Relaxed crystal structures

Sc3TiTa2 (P4mm), relaxed in r2SCAN:
{"group": "P4mm", "cell": {"a": 3.47, "c": 10.717}, "sites": [["Ta", "1a", 0, 0, 0], ["Ta", "1b", 0.5, 0.5, 0.1303], ["Ti", "1a", 0, 0, 0.2567], ["Sc", "1b", 0.5, 0.5, 0.4256], ["Sc", "1a", 0, 0, 0.6289], ["Sc", "1b", 0.5, 0.5, 0.8343]]}

Ta2VMn3 (P-3m1), relaxed in r2SCAN:
{"group": "P-3m1", "cell": {"a": 4.222, "c": 5.187}, "sites": [["V", "1a", 0, 0, 0], ["Ta", "2d", "1/3", "2/3", 0.6721], ["Mn", "1b", 0, 0, 0.5], ["Mn", "2d", "1/3", "2/3", 0.1621]]}

K3Ta2As (Cmcm), relaxed in r2SCAN:
{"group": "Cmcm", "cell": {"a": 4.791, "b": 98.821, "c": 4.789}, "sites": [["Ta", "4c", 0, 0.0078, 0.25], ["Ta", "4c", 0, 0.4922, 0.25], ["Ta", "4c", 0, 0.9757, 0.25], ["Ta", "4c", 0, 0.5246, 0.25], ["As", "4c", 0, 0.0362, 0.25], ["As", "4c", 0, 0.4638, 0.25], ["K", "4c", 0, 0.9392, 0.25], ["K", "4c", 0, 0.5982, 0.25], ["K", "4c", 0, 0.8679, 0.25], ["K", "4c", 0, 0.6657, 0.25], ["K", "4c", 0, 0.8007, 0.25], ["K", "4c", 0, 0.7332, 0.25]]}

Ca3Ta2Si (P4/nmm), relaxed in r2SCAN:
{"group": "P4/nmm", "origin": 2, "cell": {"a": 3.459, "c": 26.768}, "sites": [["Ta", "2c", 0.25, 0.25, 0.0289], ["Ta", "2c", 0.25, 0.25, 0.9131], ["Si", "2c", 0.25, 0.25, 0.1307], ["Ca", "2c", 0.25, 0.25, 0.7947], ["Ca", "2c", 0.25, 0.25, 0.3245], ["Ca", "2c", 0.25, 0.25, 0.5584]]}
